Relaxed surfaces of ZnTeInGa2As3 (Cmc21)

Miller indices refer to the conventional cell with roughly a = 8.3 Å, b = 14.3 Å, c = 6.8 Å. A slab's termination, or an adsorbate's site, needn't be the most stable one. Unless it was free, the lattice is the bulk crystal's, which may come from another functional.

A (110) slab (12 As, 8 Ga, 4 In, 4 Te and 4 Zn atoms), relaxed in r2SCAN+rVV10:
32
Lattice="6.8034 0 0 0 8.2738 0 0 0 26.4134" pbc="T T F"
As 4.274 0.102 6.985
Te 4.193 4.028 6.994
Ga 6.502 0.014 7.795
Zn 6.624 4.12 7.832
As 0.978 2.03 8.224
Ga 3.473 1.9 8.436
In 3.471 6.357 8.435
As 0.807 6.231 8.491
In 6.795 1.891 10.69
As 4.176 2.06 10.789
Ga 6.798 6.38 10.818
As 4.358 6.194 10.898
Ga 3.404 8.241 11.801
Zn 3.654 4.132 11.993
Te 0.949 4.192 12.065
As 0.972 8.203 12.087
As 4.374 4.192 14.326
Te 4.35 8.203 14.349
Zn 0.252 8.264 14.421
Ga 0.002 4.154 14.612
As 0.957 6.202 15.516
As 0.775 2.062 15.624
Ga 3.396 6.016 15.595
In 3.393 2.23 15.723
As 4.208 6.164 17.923
Ga 0.071 2.222 17.978
In 0.07 6.038 17.978
As 4.38 2.092 18.189
Zn 3.222 0.002 18.581
Ga 3.1 4.107 18.618
Te 0.792 0.093 19.419
As 0.872 4.019 19.429

A (100) slab (18 As, 12 Ga, 6 In, 6 Te and 6 Zn atoms), relaxed in r2SCAN+rVV10:
48
Lattice="6.8034 0 0 0 14.3219 0 0 0 26.9651" pbc="T T F"
As 0.949 1.154 7.029
As 4.351 13.168 7.029
Ga 3.202 0.802 7.798
Ga 6.603 13.52 7.798
Te 0.815 4.986 9.153
Te 4.217 9.336 9.153
In 0.079 2.258 9.268
In 3.481 12.064 9.268
As 4.226 2.332 9.39
As 0.824 11.99 9.39
Zn 3.248 4.481 9.85
Zn 6.65 9.841 9.85
Ga 3.419 1.029 11.325
As 4.349 6.059 11.287
As 0.948 8.263 11.287
Ga 0.017 13.293 11.325
As 0.98 1.194 11.493
Ga 0.003 6.002 11.476
Ga 3.405 8.32 11.476
As 4.382 13.128 11.493
Te 4.365 2.325 13.483
Zn 0.272 2.403 13.483
As 0.768 4.804 13.483
In 3.381 5.03 13.483
In 6.783 9.292 13.483
As 4.17 9.518 13.483
Zn 3.673 11.919 13.483
Te 0.964 11.996 13.483
As 0.98 1.194 15.472
Ga 0.003 6.002 15.489
Ga 3.405 8.32 15.489
As 4.382 13.128 15.472
Ga 3.419 1.029 15.64
Ga 0.017 13.293 15.64
As 4.349 6.059 15.678
As 0.948 8.263 15.678
Zn 3.248 4.481 17.115
Zn 6.65 9.841 17.115
As 4.226 2.332 17.575
As 0.824 11.99 17.575
In 0.079 2.258 17.697
In 3.481 12.064 17.697
Te 0.815 4.986 17.812
Te 4.217 9.336 17.812
Ga 3.202 0.802 19.167
Ga 6.603 13.52 19.167
As 0.949 1.154 19.936
As 4.351 13.168 19.936

A (010) slab (12 As, 8 Ga, 4 In, 4 Te and 4 Zn atoms), relaxed in r2SCAN+rVV10:
32
Lattice="6.8034 0 0 0 8.2891 0 0 0 26.2634" pbc="T T F"
As 0.63 0 6.985
Te 0.817 4.145 6.969
In 3.099 0 7.661
Zn 3.245 4.145 7.824
Ga 0.082 1.958 8.382
As 4.389 2.121 8.412
As 4.389 6.168 8.412
Ga 0.082 6.331 8.382
Ga 3.399 1.92 10.66
As 0.961 2.176 10.66
As 0.961 6.113 10.66
Ga 3.399 6.37 10.66
In 6.789 0 11.687
Zn 0.248 4.145 11.897
Te 4.347 4.145 11.876
As 4.184 0 11.969
As 0.782 4.145 14.294
Te 0.945 0 14.387
Zn 3.65 0 14.366
In 3.387 4.145 14.576
As 4.362 1.969 15.603
Ga 6.8 2.225 15.603
Ga 6.8 6.064 15.603
As 4.362 6.321 15.603
As 0.988 2.023 17.852
Ga 3.484 2.187 17.881
Ga 3.484 6.103 17.881
As 0.988 6.266 17.852
Zn 6.647 0 18.439
In 6.5 4.145 18.602
Te 4.218 0 19.294
As 4.032 4.145 19.279

A (130) slab (18 As, 12 Ga, 6 In, 6 Te and 6 Zn atoms), relaxed in r2SCAN+rVV10:
48
Lattice="6.8034 0 0 0 14.3483 0 0 0 26.7612" pbc="T T F"
As 4.335 1.399 7.053
As 0.684 13.035 7.094
In 3.166 13.528 7.649
Ga 6.569 0.823 7.722
Te 4.221 4.8 8.971
As 0.991 2.45 9.05
Te 0.832 9.452 9.066
Ga 3.48 2.253 9.198
As 4.396 11.947 9.322
Ga 0.085 12.03 9.262
Zn 6.67 4.472 9.719
Zn 3.273 9.889 9.788
In 0.015 1.086 11.118
Ga 3.427 13.239 11.18
As 4.2 1.214 11.319
As 0.782 6.013 11.326
As 4.368 8.41 11.311
As 0.984 13.025 11.312
In 3.414 5.972 11.402
Ga 0.027 8.373 11.374
Ga 3.4 9.319 13.346
As 0.967 9.593 13.27
Te 4.367 11.881 13.331
Zn 3.679 2.4 13.396
Te 0.965 2.45 13.431
Ga 6.802 5.012 13.415
Zn 0.277 11.931 13.365
As 4.369 4.738 13.492
As 4.386 1.306 15.45
Ga 3.429 5.957 15.387
As 4.184 8.318 15.436
In 0.012 8.359 15.359
As 0.798 13.116 15.443
As 0.966 5.921 15.451
Ga 0.025 1.092 15.581
In 3.416 13.245 15.643
Zn 6.675 4.441 16.973
Zn 3.268 9.858 17.042
As 0.994 2.384 17.44
Ga 3.486 2.301 17.5
Ga 0.078 12.078 17.563
Te 4.234 4.879 17.696
As 4.392 11.881 17.711
Te 0.819 9.53 17.791
Ga 3.167 13.508 19.04
In 6.568 0.803 19.112
As 4.085 1.295 19.667
As 0.934 12.932 19.709

A (110) slab (18 As, 12 Ga, 6 In, 6 Te and 6 Zn atoms), relaxed in r2SCAN+rVV10 with the first 16 atoms held:
48
Lattice="6.8034 0 0 0 8.2738 0 0 0 33.5876" pbc="T T F"
As 4.322 4.217 14.344
Te 4.296 8.194 14.362
Zn 0.189 8.255 14.398
Ga 6.756 4.157 14.585
As 0.92 6.198 15.491
As 0.73 2.061 15.601
In 3.34 2.235 15.702
Ga 3.355 6.019 15.663
Ga 6.756 2.224 17.925
In 6.741 6.009 17.886
As 4.132 6.183 17.987
As 4.322 2.045 18.097
Ga 3.355 4.086 19.003
Te 0.894 0.05 19.226
As 0.92 4.026 19.243
Zn 3.59 8.262 19.19
As 4.236 0.107 6.988
Te 4.157 4.027 7.003
Ga 6.468 0.013 7.789
Zn 6.597 4.119 7.817
As 0.943 2.027 8.222
Ga 3.437 1.899 8.446
In 3.433 6.36 8.435
As 0.769 6.231 8.487
In 6.752 1.887 10.682
As 4.137 2.06 10.804
Ga 6.758 6.38 10.812
As 4.32 6.191 10.893
Ga 3.374 8.232 11.814
Zn 3.62 4.139 12.008
Te 0.91 4.188 12.053
As 0.937 8.201 12.079
As 4.338 0.042 21.508
Te 4.311 4.055 21.534
Zn 0.218 4.104 21.58
Ga 6.776 0.011 21.774
As 0.918 2.052 22.695
Ga 3.356 1.863 22.775
As 0.735 6.183 22.784
In 3.351 6.356 22.905
As 4.171 2.012 25.1
Ga 0.035 6.344 25.141
In 0.031 1.883 25.153
As 4.345 6.216 25.365
Zn 3.195 4.125 25.771
Ga 3.066 8.23 25.798
Te 0.756 4.217 26.585
As 0.834 8.136 26.599
